Relaxed structures from a DFT study of these cases:
- an O vacancy near the interface of amorphous HfO2 on amorphous InGaZn4O7
- an O vacancy with added 2 F near the interface of amorphous HfO2 on amorphous InGaZn4O7

They can include metastable forms and reference structures, such as a clean host or a free molecule. Learned potentials proposed many of the starting structures, and made any amorphous part.

A periodic cell (F2Ga11Hf40In11O156Zn44), relaxed in r2SCAN:
264
Lattice="11 0 0 0 11 0 0 0 26.5684" pbc="T T T"
O 4.37 8.612 0.089
O 2.949 6.433 0.625
O 10.951 7.097 0.561
O 6.753 8.944 0.848
In 1.432 2.506 0.853
O 9.676 9.464 0.908
Zn 0.086 10.78 1.019
Zn 7.307 7.084 1.094
O 6.138 5.534 1.31
Zn 2.798 8.333 1.322
O 1.287 4.475 1.444
O 1.815 9.938 1.386
Zn 5.782 1.828 1.461
O 5.156 10.98 1.476
In 7.938 10.502 1.556
Zn 3.288 0.035 2.044
O 10.773 1.552 2.006
Zn 4.348 5.88 1.96
Zn 10.153 7.904 2.189
O 7.673 1.431 2.325
Zn 5.494 9.119 2.396
O 2.536 1.788 2.506
O 5.178 3.329 2.53
O 8.801 4.079 2.656
Zn 6.817 4.311 2.684
Ga 9.209 2.317 2.758
O 8.397 7.233 2.772
O 4.19 7.784 2.772
Zn 1.431 5.167 3.197
O 7.015 9.883 3.501
O 0.076 6.476 3.646
Zn 0.882 1.794 3.726
O 3.389 5.442 3.69
In 3.627 3.125 3.843
O 10.292 9.122 3.923
O 3.96 10.51 3.882
In 8.965 5.666 4.081
Zn 5.793 0.198 4.261
O 1.571 3.521 4.349
Zn 8.173 8.652 4.434
O 9.872 1.804 4.491
Ga 3.675 7.144 4.462
O 6.999 4.833 4.595
Zn 10.131 10.881 4.727
Ga 0.397 7.879 4.791
O 2.198 8.324 4.79
O 5.079 1.949 4.939
Ga 2.698 10.097 5.074
O 1.197 0.273 5.202
Zn 6.313 3.295 5.449
O 8.143 7.142 5.658
O 4.964 7.413 5.723
O 9.916 4.86 5.817
Zn 0.903 4.502 5.907
Zn 6.409 6.103 6.026
O 8.787 10.268 6
Zn 9.476 2.967 6.084
O 6.088 10.767 6.264
F 2.862 2.11 6.362
O 2.108 5.822 6.539
O 10.912 7.769 6.548
Zn 4.6 1.059 6.68
O 7.708 2.366 6.713
Zn 5.484 8.98 6.694
Ga 1.177 1.318 6.786
O 3.513 10.166 6.763
Ga 7.683 0.458 6.894
O 5.312 4.515 6.85
O 0.281 2.889 7.005
In 9.357 6.419 7.271
Zn 9.976 9.366 7.253
F 10.669 0.264 7.472
Zn 3.615 5.13 7.493
Zn 1.527 7.12 7.851
O 7.617 5.433 8.003
O 5.167 1.906 8.323
O 1.939 0.824 8.446
In 6.52 3.585 8.357
O 6.287 8.293 8.352
Ga 2.663 10.082 8.4
O 1.284 8.926 8.622
O 7.781 0.272 8.725
Zn 0.661 3.818 8.737
O 10.819 5.616 8.683
O 9.294 8.319 8.739
O 3.411 6.803 8.915
O 2.628 4.011 9.003
Zn 3.519 2.324 9.424
Zn 4.609 8.232 9.493
In 6.758 6.394 9.622
O 4.008 10.071 9.643
Zn 6.094 0.851 9.791
In 7.634 9.306 9.798
Ga 0.736 1.048 9.887
O 10.648 2.535 9.878
O 5.391 4.804 10.049
Zn 8.788 1.488 10.118
In 10.854 8.913 10.232
O 7.496 3.05 10.257
Ga 10.339 5.899 10.437
O 10.379 10.934 10.367
In 3.337 5.426 10.506
O 8.488 6.069 10.849
O 2.183 1.589 10.888
O 4.787 1.747 10.92
O 6.098 7.953 10.871
O 0.605 7.123 10.959
O 7.254 10.925 11.167
Zn 5.764 3.33 11.436
O 9.016 8.82 11.433
In 3.541 0.012 11.537
Zn 8.479 4.201 11.587
O 10.503 4.576 11.73
O 1.708 9.863 11.816
Zn 10.839 2.68 11.962
Zn 2.123 8.001 12.011
O 2.333 4.555 12.143
O 3.759 6.924 12.067
Zn 9.238 10.671 12.133
O 9.137 1.699 12.239
Zn 8.326 7.359 12.505
Zn 2.59 2.597 12.557
Ga 5.195 7.983 12.618
O 4.86 9.802 12.6
Zn 6.491 10.831 12.957
O 5.181 4.04 13.143
Zn 0.544 5.583 13.106
O 3.734 1.058 13.429
O 0.871 1.817 13.367
O 6.58 7.049 13.437
O 8.203 4.14 13.521
Zn 1.023 10.828 13.494
Zn 3.527 5.139 13.608
O 1.397 7.306 13.65
O 6.581 1.655 13.756
Ga 8.316 2.307 13.827
O 9.604 6.684 13.826
O 10.182 10.043 13.766
Zn 6.511 5.096 14.031
Zn 10.717 8.21 14.294
O 7.229 9.61 14.312
O 2.988 3.254 14.498
Zn 4.092 10.37 14.628
Hf 4.861 2.307 14.67
O 10.996 4.409 14.695
O 4.528 8.345 14.686
O 2.098 10.023 14.963
O 9.298 1.519 15.154
Hf 1.155 2.863 15.183
O 3.141 5.93 15.338
Hf 2.546 7.86 15.322
Hf 9.305 5.353 15.379
Hf 8.821 10.356 15.38
Hf 6.573 7.91 15.525
O 7.304 5.95 15.641
O 5.235 3.882 15.945
O 4.823 0.75 16
O 0.646 7.788 16.063
O 8.543 8.356 16.113
O 8.281 3.797 16.207
O 0.781 1.346 16.345
O 10.403 9.982 16.53
O 7.63 0.423 16.625
O 1.986 3.594 16.926
Hf 3.542 4.873 17.048
O 5.319 6.55 16.982
O 5.917 9.108 17.019
Hf 1.39 10.432 17.01
O 2.916 8.829 17.116
Hf 8.842 2.087 17.197
O 9.82 6.041 17.177
Hf 6.663 4.684 17.38
Hf 10.209 8.043 17.469
Hf 5.884 0.095 17.69
O 10.29 3.505 18.06
Hf 4.471 7.956 18.162
O 2.168 0.693 18.324
O 7.285 2.809 18.272
O 10.125 0.977 18.365
Hf 0.995 2.301 18.438
O 3.011 6.288 18.376
O 4.914 4.247 18.458
O 0.485 9.362 18.597
O 7.676 5.811 18.742
O 8.829 8.65 18.923
O 4.698 9.907 18.93
O 7.414 0.214 19.097
O 5.108 1.509 19.212
Hf 9.573 5.109 19.191
O 0.285 6.837 19.311
O 2.263 3.767 19.39
Hf 9.298 10.61 19.62
O 5.619 7.433 19.804
Hf 4.166 3.225 20.062
Hf 1.817 5.648 20.133
Hf 7.174 1.982 20.325
O 8.642 3.614 20.345
Hf 7.659 7.68 20.27
Hf 1.058 8.757 20.404
O 0.59 1.968 20.483
Hf 4.332 10.967 20.552
O 2.701 7.558 20.71
O 2.389 10.277 20.664
O 10.916 4.679 20.751
O 8.931 1.113 20.889
O 8.957 6.385 20.931
O 10.842 10.311 21.046
O 5.88 3.426 21.097
O 3.334 1.668 21.188
O 3.6 5.035 21.211
O 8.315 9.493 21.296
O 6.119 0.528 21.458
Hf 10.007 2.726 21.545
Hf 4.679 7.324 21.655
Hf 1.56 0.747 21.83
O 4.726 9.407 21.839
O 6.708 7.931 22.138
O 10.938 7.931 22.062
O 1.392 5.881 22.326
Hf 10.184 5.88 22.482
O 7.822 2.524 22.663
O 5.728 5.862 22.672
Hf 6.597 9.997 22.672
O 10.813 1.135 22.942
O 1.712 3.18 22.912
Hf 9.911 9.841 22.884
Hf 6.512 4.041 22.977
Hf 2.928 4.612 23.127
O 1.492 9.695 23.053
O 10.288 3.913 23.197
O 8.266 5.46 23.437
O 3.586 7.33 23.372
Hf 1.547 7.667 23.449
O 8.275 10.857 23.542
O 4.601 3.443 23.622
O 2.338 0.944 23.794
O 8.849 8.226 23.779
Hf 7.103 7.055 24.086
O 5.698 0.578 24.243
Hf 0.504 2.448 24.483
O 10.96 6.7 24.488
O 6.062 8.874 24.47
Hf 7.741 1.478 24.627
O 2.458 5.66 24.817
O 10.705 9.707 24.823
Hf 4.027 1.853 24.85
Zn 9.111 4.118 24.895
O 7.159 3.552 24.973
Hf 1.793 10.401 25.035
O 9.521 2.077 25.106
O 5.601 6.098 25.259
O 2.102 8.372 25.291
Hf 3.917 7.136 25.447
O 2.362 2.907 25.57
O 10.956 4.096 25.731
Hf 9.834 8.072 25.66
O 3.632 0.011 25.777
O 8.179 6.967 25.91
Hf 5.554 10.18 26.011
O 0.789 0.889 26.063
O 7.291 0.355 26.282
Zn 5.892 4.379 26.259
O 5.071 2.593 26.373
Hf 1.078 5.631 26.364

A periodic cell (F2Ga11Hf40In11O156Zn44), relaxed in r2SCAN:
264
Lattice="11 0 0 0 11 0 0 0 26.5684" pbc="T T T"
O 4.383 8.61 0.134
O 10.952 7.106 0.529
O 2.954 6.458 0.642
In 1.514 2.474 0.869
O 6.758 8.962 0.926
O 9.712 9.48 0.887
Zn 7.316 7.098 1.094
Zn 0.162 10.761 1.053
O 6.165 5.539 1.304
O 1.296 4.456 1.39
Zn 2.86 8.341 1.444
Zn 5.775 1.821 1.513
O 1.853 9.934 1.546
O 5.153 10.97 1.545
In 7.977 10.519 1.574
O 10.811 1.554 1.987
Zn 4.397 5.941 1.982
Zn 3.32 0.011 2.244
Zn 10.179 7.911 2.161
O 7.72 1.447 2.31
O 2.605 1.81 2.544
Zn 5.529 9.116 2.515
O 5.234 3.329 2.574
O 8.85 4.099 2.641
Zn 6.86 4.33 2.691
Ga 9.25 2.336 2.75
O 8.429 7.234 2.757
O 4.23 7.768 2.866
Zn 1.427 5.221 3.103
O 3.4 5.409 3.634
O 0.089 6.551 3.602
O 7.085 9.922 3.572
Zn 0.891 1.828 3.68
In 3.647 3.202 3.868
O 10.243 9.2 3.966
In 9.033 5.672 4.086
O 4.036 10.527 4.077
O 1.46 3.604 4.235
Zn 5.868 0.203 4.386
Zn 8.208 8.589 4.351
O 9.9 1.841 4.494
O 7.087 4.871 4.594
Ga 3.616 7.042 4.601
O 2.185 8.365 4.601
Ga 0.397 7.96 4.763
Zn 10.184 10.941 4.819
O 5.191 1.98 4.968
O 1.361 0.395 5.188
Ga 2.761 10.024 5.234
Zn 6.45 3.322 5.46
O 8.262 7.188 5.659
O 5.071 7.394 5.674
Zn 1.002 4.739 5.8
O 10.009 4.955 5.835
Zn 9.606 3.036 6.09
F 3.068 3.056 6.085
Zn 6.514 6.132 6.063
O 2.413 6.047 6.255
O 9.152 10.487 6.374
O 6.114 10.8 6.407
Ga 1.595 1.703 6.519
O 0.128 7.828 6.573
Zn 4.779 1.315 6.745
O 7.827 2.412 6.774
O 5.44 4.492 6.845
Zn 5.398 8.961 6.751
O 0.482 3.069 6.912
O 3.298 9.393 6.936
Ga 7.762 0.494 7.01
Zn 3.624 4.898 7.244
In 9.454 6.552 7.314
O 2.978 1.004 7.485
Zn 2.041 7.625 7.534
Zn 10.368 9.454 7.485
F 0.233 0.634 7.727
O 7.658 5.529 7.999
In 6.643 3.662 8.41
O 6.335 8.339 8.384
O 5.284 2.036 8.499
Ga 2.676 10.422 8.484
O 1.169 9.314 8.639
Zn 0.669 3.933 8.699
O 10.695 5.587 8.731
O 7.681 0.285 8.819
O 9.391 8.338 8.814
O 2.649 4.12 8.854
O 3.294 7.112 9.018
Zn 3.387 2.345 9.227
Zn 4.648 8.37 9.52
Ga 0.313 1.01 9.583
In 6.747 6.481 9.609
O 4.181 10.257 9.634
Zn 5.737 0.557 9.653
O 10.726 2.675 9.844
In 7.71 9.352 9.827
O 2.084 0.797 9.877
O 5.338 4.933 10.001
O 10.105 10.926 10.349
O 7.383 3.166 10.421
In 3.282 5.548 10.394
In 10.94 8.974 10.378
Zn 8.233 1.381 10.469
Ga 10.279 5.958 10.454
O 8.435 6.166 10.895
O 6.08 8.013 10.898
O 6.893 0.001 11.139
O 4.123 2.108 11.053
O 0.558 7.132 11.064
Zn 5.583 3.416 11.354
O 8.959 8.918 11.53
In 3.343 10.997 11.564
Zn 8.412 4.321 11.656
O 10.407 4.611 11.737
Zn 10.764 2.707 11.817
O 1.589 9.778 11.88
O 2.287 4.611 12.02
O 3.746 6.865 12.143
Zn 2.106 7.944 12.158
O 9.09 1.638 12.303
Zn 9.41 10.681 12.259
Zn 2.754 2.7 12.371
Zn 8.312 7.421 12.566
Ga 5.181 7.957 12.615
O 4.712 9.745 12.609
O 1.03 1.833 12.948
Zn 6.375 10.795 12.982
Zn 0.568 5.487 13.067
O 5.154 4.036 13.16
O 6.571 7.038 13.443
O 3.704 0.951 13.471
O 8.182 4.127 13.572
Zn 3.494 5.172 13.561
Zn 1.052 10.889 13.698
O 6.545 1.637 13.799
O 1.403 7.14 13.768
Ga 8.273 2.298 13.888
O 9.567 6.686 13.887
O 10.225 9.997 13.872
Zn 6.479 5.1 14.001
Zn 10.764 8.146 14.335
O 7.184 9.597 14.29
O 2.956 3.242 14.357
O 10.939 4.279 14.617
Zn 4.086 10.278 14.626
Hf 4.803 2.264 14.671
O 4.538 8.225 14.732
O 2.187 9.732 14.863
Hf 1.154 2.714 14.975
O 9.331 1.535 15.185
Hf 9.29 5.269 15.339
O 3.119 5.769 15.414
Hf 2.594 7.724 15.418
Hf 8.762 10.334 15.381
Hf 6.529 7.855 15.546
O 1.005 0.875 15.592
O 7.278 5.903 15.626
O 4.769 0.709 16.017
O 5.11 3.787 16.026
O 8.487 8.355 16.122
O 8.206 3.76 16.221
O 0.663 7.935 16.156
O 7.544 0.471 16.541
O 10.277 10 16.618
O 1.851 3.33 16.793
Hf 1.33 10.291 16.864
O 5.381 6.582 17.012
O 5.888 9.117 17.019
Hf 3.397 4.661 17.106
O 9.826 6.027 17.118
Hf 8.738 2.075 17.229
O 2.919 8.8 17.176
Hf 6.611 4.721 17.377
Hf 10.127 8.03 17.476
Hf 5.85 0.087 17.665
O 1.96 0.713 18.079
O 10.256 3.519 18.055
Hf 4.477 7.939 18.19
O 10.165 1.032 18.29
O 7.246 2.873 18.329
O 2.973 6.249 18.304
Hf 0.915 2.316 18.508
O 4.889 4.282 18.489
O 0.362 9.391 18.642
O 7.689 5.819 18.731
O 8.765 8.671 18.916
O 7.498 0.302 19.004
O 4.729 9.895 18.967
O 5.092 1.501 19.203
O 2.314 3.813 19.207
Hf 9.571 5.118 19.176
O 0.267 6.836 19.29
Hf 9.36 10.612 19.567
O 5.636 7.43 19.829
Hf 4.187 3.238 20.075
Hf 1.833 5.679 20.076
Hf 7.207 1.996 20.324
Hf 7.663 7.699 20.296
O 8.653 3.64 20.372
Hf 1.076 8.79 20.383
O 0.633 2.002 20.507
O 2.747 7.573 20.616
O 2.394 10.326 20.57
Hf 4.355 10.982 20.558
O 10.949 4.676 20.724
O 8.983 1.124 20.847
O 8.973 6.402 20.933
O 10.873 10.351 21.05
O 5.892 3.425 21.102
O 3.332 1.683 21.179
O 3.566 4.999 21.182
O 8.345 9.518 21.28
O 6.16 0.523 21.43
Hf 10.015 2.745 21.559
Hf 4.686 7.376 21.668
Hf 1.582 0.733 21.844
O 4.705 9.446 21.884
O 10.954 7.98 22.049
O 6.704 7.986 22.162
O 1.403 5.931 22.303
Hf 10.21 5.896 22.466
O 5.736 5.88 22.635
O 7.841 2.534 22.659
Hf 6.582 10.039 22.719
Hf 9.884 9.87 22.846
O 10.837 1.149 22.947
O 1.716 3.228 22.947
Hf 6.532 4.065 22.972
O 1.617 9.717 23
Hf 2.941 4.654 23.123
O 10.286 3.942 23.185
O 8.265 5.485 23.439
O 3.573 7.306 23.361
Hf 1.541 7.703 23.449
O 8.277 10.889 23.547
O 4.614 3.472 23.628
O 2.378 0.979 23.779
O 8.836 8.263 23.773
Hf 7.102 7.077 24.092
O 5.716 0.59 24.229
Hf 0.523 2.463 24.5
O 10.955 6.721 24.46
O 6.047 8.89 24.509
Hf 7.747 1.497 24.656
O 10.766 9.686 24.744
O 2.464 5.672 24.828
Hf 4.061 1.874 24.855
Zn 9.12 4.14 24.882
O 7.17 3.567 24.969
Hf 1.838 10.422 24.995
O 9.535 2.086 25.107
O 5.597 6.106 25.247
O 2.133 8.402 25.281
Hf 3.912 7.156 25.47
O 2.385 2.901 25.585
Hf 9.846 8.098 25.636
O 10.96 4.12 25.692
O 3.655 0.019 25.774
O 8.179 7.011 25.906
O 0.824 0.867 26.059
Hf 5.55 10.178 26.074
O 7.298 0.346 26.292
Zn 5.902 4.388 26.265
O 5.106 2.585 26.388
Hf 1.085 5.637 26.354

A periodic cell (F2Ga11Hf40In11O156Zn44), relaxed in r2SCAN:
264
Lattice="11 0 0 0 11 0 0 0 26.5684" pbc="T T T"
O 4.371 8.568 0.146
O 10.934 7.101 0.564
O 2.915 6.421 0.677
In 1.456 2.501 0.807
O 6.742 8.936 0.946
O 9.678 9.481 0.869
Zn 0.124 10.761 1.005
Zn 7.338 7.084 1.122
O 6.155 5.543 1.306
Zn 2.832 8.336 1.439
Zn 5.814 1.773 1.461
O 1.214 4.448 1.47
O 1.831 9.937 1.466
In 7.948 10.494 1.609
O 5.138 10.937 1.554
O 10.784 1.554 1.948
Zn 4.406 5.95 1.999
Zn 10.146 7.949 2.182
Zn 3.294 10.987 2.227
O 7.72 1.435 2.307
O 2.613 1.827 2.417
O 5.283 3.31 2.495
Zn 5.512 9.075 2.541
O 8.868 4.111 2.616
Zn 6.89 4.326 2.67
Ga 9.238 2.341 2.762
O 8.428 7.231 2.785
O 4.176 7.747 2.875
Zn 1.509 5.363 3.057
Zn 0.931 1.654 3.554
O 3.362 5.361 3.642
O 7.036 9.9 3.595
O 0.128 6.524 3.654
In 3.721 3.136 3.771
O 10.232 9.172 3.924
In 9.049 5.669 4.09
O 3.958 10.589 4.088
Zn 5.797 0.19 4.392
O 9.873 1.866 4.483
Zn 8.233 8.665 4.475
O 1.741 3.15 4.632
O 7.099 4.854 4.573
Ga 3.569 7.059 4.642
O 2.194 8.426 4.64
Ga 0.419 7.994 4.758
Zn 10.195 10.949 4.827
O 5.17 2.038 4.96
O 1.186 0.331 5.054
Ga 2.742 10.134 5.359
Zn 6.454 3.347 5.501
O 5.099 7.393 5.601
O 8.272 7.148 5.677
O 10.066 4.915 5.82
Zn 1.037 4.722 5.861
Zn 6.523 6.144 6.01
Zn 9.633 2.994 6.117
Ga 1.706 1.913 6.178
O 2.43 6.053 6.226
O 8.95 10.324 6.175
O 6.037 10.82 6.407
O 0.105 7.844 6.561
Zn 4.725 1.375 6.738
F 3.232 3.111 6.676
Zn 5.39 8.938 6.725
O 7.812 2.39 6.77
Ga 7.723 0.46 6.944
O 2.904 0.639 6.854
O 5.501 4.593 6.901
O 0.478 2.993 7.003
O 3.346 9.205 6.973
In 9.478 6.532 7.319
Zn 3.683 5.072 7.394
Zn 10.283 9.473 7.403
Zn 2.037 7.652 7.526
F 10.839 0.499 7.643
O 7.766 5.472 8.096
O 6.359 8.322 8.348
In 6.661 3.654 8.425
Ga 2.69 10.44 8.355
O 5.205 2.051 8.502
O 1.197 9.332 8.601
Zn 0.678 3.955 8.728
O 10.759 5.647 8.74
O 7.701 0.277 8.765
O 9.389 8.379 8.79
O 3.378 7.03 8.935
O 2.617 4.246 8.983
Zn 3.389 2.503 9.259
Ga 0.283 1.052 9.361
Zn 4.646 8.384 9.436
O 2.106 0.947 9.458
Zn 5.763 0.543 9.567
In 6.765 6.474 9.608
O 4.168 10.286 9.58
O 10.681 2.68 9.816
In 7.704 9.352 9.811
O 5.35 4.936 10.047
In 10.946 9.018 10.296
Zn 8.273 1.37 10.443
O 7.38 3.144 10.428
O 10.196 10.987 10.355
In 3.3 5.612 10.476
Ga 10.313 5.997 10.464
O 8.465 6.194 10.911
O 6.075 8.034 10.856
O 6.883 0.026 11.09
O 4.071 2.124 11.073
O 0.574 7.208 11.056
Zn 5.591 3.408 11.374
In 3.43 0.036 11.524
O 8.972 8.964 11.509
Zn 8.449 4.327 11.626
O 10.451 4.622 11.717
Zn 10.779 2.689 11.768
O 1.664 9.891 11.836
O 2.307 4.654 12.105
O 3.736 6.948 12.139
Zn 2.093 8.037 12.168
Zn 9.496 10.707 12.24
O 9.099 1.646 12.294
Zn 2.743 2.726 12.416
Zn 8.345 7.458 12.556
Ga 5.208 7.988 12.58
O 4.76 9.778 12.607
O 1.024 1.866 12.962
Zn 6.431 10.815 12.954
Zn 0.598 5.489 13.079
O 5.16 4.045 13.177
O 6.588 7.065 13.417
O 3.717 0.968 13.473
O 8.203 4.143 13.55
Zn 3.51 5.164 13.627
Zn 1.103 10.923 13.683
O 6.56 1.651 13.792
O 1.414 7.177 13.757
Ga 8.288 2.315 13.871
O 9.575 6.708 13.889
O 10.266 10.017 13.868
Zn 6.508 5.127 13.962
Zn 10.775 8.164 14.339
O 7.21 9.612 14.279
O 2.963 3.237 14.403
O 10.949 4.306 14.632
Zn 4.111 10.291 14.611
Hf 4.818 2.264 14.685
O 4.555 8.24 14.733
O 2.207 9.753 14.862
Hf 1.148 2.727 14.996
O 9.342 1.555 15.176
Hf 9.295 5.291 15.339
O 3.114 5.786 15.446
Hf 2.607 7.746 15.407
Hf 8.784 10.355 15.367
Hf 6.54 7.87 15.533
O 1.013 0.886 15.604
O 7.277 5.915 15.61
O 4.79 0.707 16.018
O 5.105 3.788 16.043
O 8.501 8.369 16.112
O 8.21 3.777 16.218
O 0.676 7.951 16.157
O 7.566 0.471 16.545
O 10.286 10.013 16.617
O 1.841 3.343 16.817
Hf 1.339 10.293 16.866
O 5.389 6.575 17.016
O 5.907 9.112 17.022
Hf 3.395 4.664 17.135
O 9.829 6.039 17.125
Hf 8.748 2.089 17.22
O 2.929 8.794 17.176
Hf 6.608 4.721 17.37
Hf 10.126 8.042 17.468
Hf 5.867 0.08 17.67
O 1.961 0.711 18.089
O 10.255 3.523 18.06
Hf 4.488 7.93 18.189
O 10.158 1.035 18.296
O 7.246 2.856 18.32
O 2.988 6.247 18.345
Hf 0.912 2.312 18.518
O 4.893 4.274 18.506
O 0.362 9.388 18.644
O 7.687 5.808 18.735
O 8.77 8.657 18.923
O 7.494 0.273 19.015
O 4.734 9.886 18.964
O 5.098 1.49 19.211
O 2.315 3.804 19.228
Hf 9.566 5.114 19.187
O 0.282 6.833 19.324
Hf 9.363 10.603 19.568
O 5.63 7.422 19.841
Hf 4.189 3.224 20.088
Hf 1.833 5.662 20.109
Hf 7.203 1.977 20.318
Hf 7.66 7.694 20.306
O 8.647 3.625 20.373
Hf 1.065 8.761 20.388
O 0.621 1.984 20.513
O 2.391 10.301 20.572
Hf 4.352 10.961 20.56
O 10.936 4.664 20.742
O 2.73 7.551 20.672
O 8.979 1.11 20.849
O 8.965 6.391 20.945
O 5.896 3.405 21.11
O 10.87 10.324 21.058
O 3.329 1.661 21.178
O 3.567 4.979 21.213
O 8.346 9.503 21.288
O 6.157 0.506 21.433
Hf 10.004 2.731 21.568
Hf 4.684 7.355 21.683
Hf 1.577 0.71 21.84
O 4.698 9.428 21.893
O 10.948 7.954 22.07
O 6.701 7.976 22.174
O 1.393 5.898 22.332
Hf 10.198 5.882 22.484
O 5.755 5.864 22.64
O 7.849 2.518 22.67
Hf 6.572 10.03 22.73
O 10.827 1.121 22.945
O 1.708 3.191 22.918
Hf 9.878 9.846 22.854
Hf 6.534 4.043 22.981
O 1.623 9.687 23.011
Hf 2.926 4.617 23.147
O 10.292 3.919 23.208
O 3.577 7.269 23.385
O 8.273 5.463 23.456
Hf 1.544 7.677 23.459
O 4.613 3.447 23.623
O 8.274 10.863 23.564
O 2.366 0.952 23.779
O 8.839 8.232 23.781
Hf 7.096 7.056 24.1
O 5.718 0.563 24.22
Hf 0.521 2.431 24.476
O 10.956 6.691 24.497
O 6.052 8.868 24.523
Hf 7.739 1.474 24.671
Hf 4.062 1.841 24.842
O 10.765 9.661 24.752
Zn 9.123 4.106 24.9
O 2.444 5.641 24.855
O 7.17 3.548 24.981
Hf 1.837 10.393 25.004
O 9.531 2.061 25.108
O 5.584 6.074 25.248
O 2.127 8.369 25.293
O 2.391 2.897 25.548
Hf 3.895 7.109 25.489
O 10.974 4.07 25.735
Hf 9.834 8.083 25.65
O 3.659 10.987 25.764
O 8.169 6.993 25.918
O 0.814 0.861 26.031
Hf 5.542 10.139 26.089
O 7.273 0.334 26.314
Zn 5.895 4.366 26.278
O 5.108 2.556 26.363
Hf 1.053 5.63 26.374
